Relaxed structures: P4/mmm CoPt(101) on P-3m1 Rb2PtC2(11-20)

4 cells of CoPt(101) on 1 of Rb2PtC2(11-20), with [1-1-1] along [0001]; the film is strained by +0.5% and −2.1% in the plane and +0.9% along its normal. The learned potential PET-MAD placed the film on the substrate, for up to three pairs of terminations. DFT then relaxed up to 6 Å on each side of the interface, with the rest of the substrate held and the rest of the film rigid, and the same atoms of each slab alone.

The interface (18 C, 24 Co, 33 Pt and 18 Rb atoms), relaxed in r2SCAN+rVV10:
93
Lattice="5.1905 0 0 0 9.2696 0 0 0 48" pbc="T T F"
Rb 1.69 2.854 6.515
Rb 3.572 6.457 6.519
Pt 0.026 0.022 6.81
C 3.253 0.053 6.815
C 1.99 9.259 6.812
Pt 0.022 4.643 9.046
C 1.987 4.631 9.078
C 3.25 4.661 9.076
Rb 3.745 1.613 9.336
Rb 1.456 7.68 9.328
Pt 0 0 11.88
C 1.96 0 11.88
C 3.23 0 11.88
Rb 1.467 3.09 11.88
Rb 3.723 6.18 11.88
Rb 3.723 1.545 14.556
Pt 0 4.635 14.556
C 1.96 4.635 14.556
C 3.23 4.635 14.556
Rb 1.467 7.725 14.556
Pt 0 0 17.232
C 1.96 0 17.232
C 3.23 0 17.232
Rb 1.467 3.09 17.232
Rb 3.723 6.18 17.232
Rb 3.723 1.545 19.908
Pt 0 4.635 19.908
C 1.96 4.635 19.908
C 3.23 4.635 19.908
Rb 1.467 7.725 19.908
Pt 0 0 22.584
C 1.96 0 22.584
C 3.23 0 22.584
Rb 1.467 3.09 22.584
Rb 3.723 6.18 22.584
Pt 0.029 4.625 25.143
C 1.991 4.641 25.146
C 3.257 4.61 25.138
Rb 3.77 1.533 25.266
Rb 1.384 7.761 25.37
Rb 1.48 2.981 27.723
Rb 3.692 6.131 27.729
C 1.481 9.166 28.293
C 2.771 9.25 28.294
Pt 4.735 9.267 28.31
Pt 1.862 7.941 30.399
Pt 3.151 1.017 30.458
Pt 4.472 3.329 30.512
Pt 0.591 5.602 30.515
Co 0.531 1.056 30.624
Co 1.849 3.369 30.745
Co 3.107 5.632 30.738
Co 4.432 7.916 30.66
Pt 1.894 1.774 32.745
Co 4.463 1.786 32.661
Co 0.562 4.122 32.718
Co 1.875 6.487 32.667
Pt 0.579 8.745 32.725
Co 3.144 8.746 32.67
Pt 3.193 4.106 32.801
Pt 4.486 6.426 32.778
Co 1.842 0.295 34.92
Pt 4.439 0.294 34.884
Pt 0.543 2.61 34.892
Co 3.134 2.603 34.936
Pt 1.841 4.934 34.906
Co 4.436 4.936 34.946
Pt 3.14 7.249 34.903
Co 0.546 7.254 34.932
Co 0.548 1.092 37.086
Pt 3.143 1.092 37.086
Co 1.846 3.409 37.086
Pt 4.441 3.409 37.086
Pt 0.548 5.727 37.086
Co 3.143 5.727 37.086
Pt 1.846 8.044 37.086
Co 4.441 8.044 37.086
Pt 1.814 1.883 39.272
Co 4.41 1.883 39.272
Co 0.517 4.2 39.272
Pt 3.112 4.2 39.272
Co 1.814 6.518 39.272
Pt 4.41 6.518 39.272
Pt 0.517 8.835 39.272
Co 3.112 8.835 39.272
Co 1.783 0.357 41.459
Pt 4.378 0.357 41.459
Pt 0.485 2.674 41.459
Co 3.081 2.674 41.459
Pt 1.783 4.992 41.459
Co 4.378 4.992 41.459
Co 0.485 7.309 41.459
Pt 3.081 7.309 41.459

The strained slab of P4/mmm CoPt(101) alone (24 Co and 24 Pt atoms), relaxed in r2SCAN+rVV10:
48
Lattice="5.1905 0 0 0 9.2696 0 0 0 24" pbc="T T F"
Pt 3.199 0.964 6.542
Pt 4.496 3.281 6.54
Pt 0.603 5.599 6.542
Pt 1.901 7.915 6.54
Co 0.565 0.993 6.607
Co 1.857 3.311 6.627
Co 3.16 5.628 6.607
Co 4.452 7.945 6.627
Co 4.424 1.812 8.709
Co 0.533 4.127 8.706
Pt 3.144 4.128 8.747
Co 1.829 6.447 8.709
Pt 0.549 8.762 8.747
Co 3.128 8.762 8.706
Pt 1.845 1.804 8.751
Pt 4.441 6.438 8.751
Co 1.824 0.278 10.916
Pt 4.42 0.274 10.912
Pt 0.53 2.593 10.912
Co 3.124 2.594 10.912
Pt 1.825 4.909 10.912
Co 4.419 4.913 10.916
Co 0.529 7.229 10.912
Pt 3.125 7.228 10.912
Co 0.504 1.062 13.093
Pt 3.1 1.062 13.093
Co 1.802 3.379 13.093
Pt 4.397 3.379 13.093
Pt 0.504 5.697 13.093
Co 3.1 5.697 13.093
Pt 1.802 8.014 13.093
Co 4.397 8.014 13.093
Pt 1.771 1.853 15.28
Co 4.366 1.853 15.28
Co 0.473 4.17 15.28
Pt 3.068 4.17 15.28
Co 1.771 6.488 15.28
Pt 4.366 6.488 15.28
Pt 0.473 8.805 15.28
Co 3.068 8.805 15.28
Co 1.739 0.327 17.467
Pt 4.335 0.327 17.467
Pt 0.442 2.644 17.467
Co 3.037 2.644 17.467
Pt 1.739 4.962 17.467
Co 4.335 4.962 17.467
Co 0.442 7.279 17.467
Pt 3.037 7.279 17.467
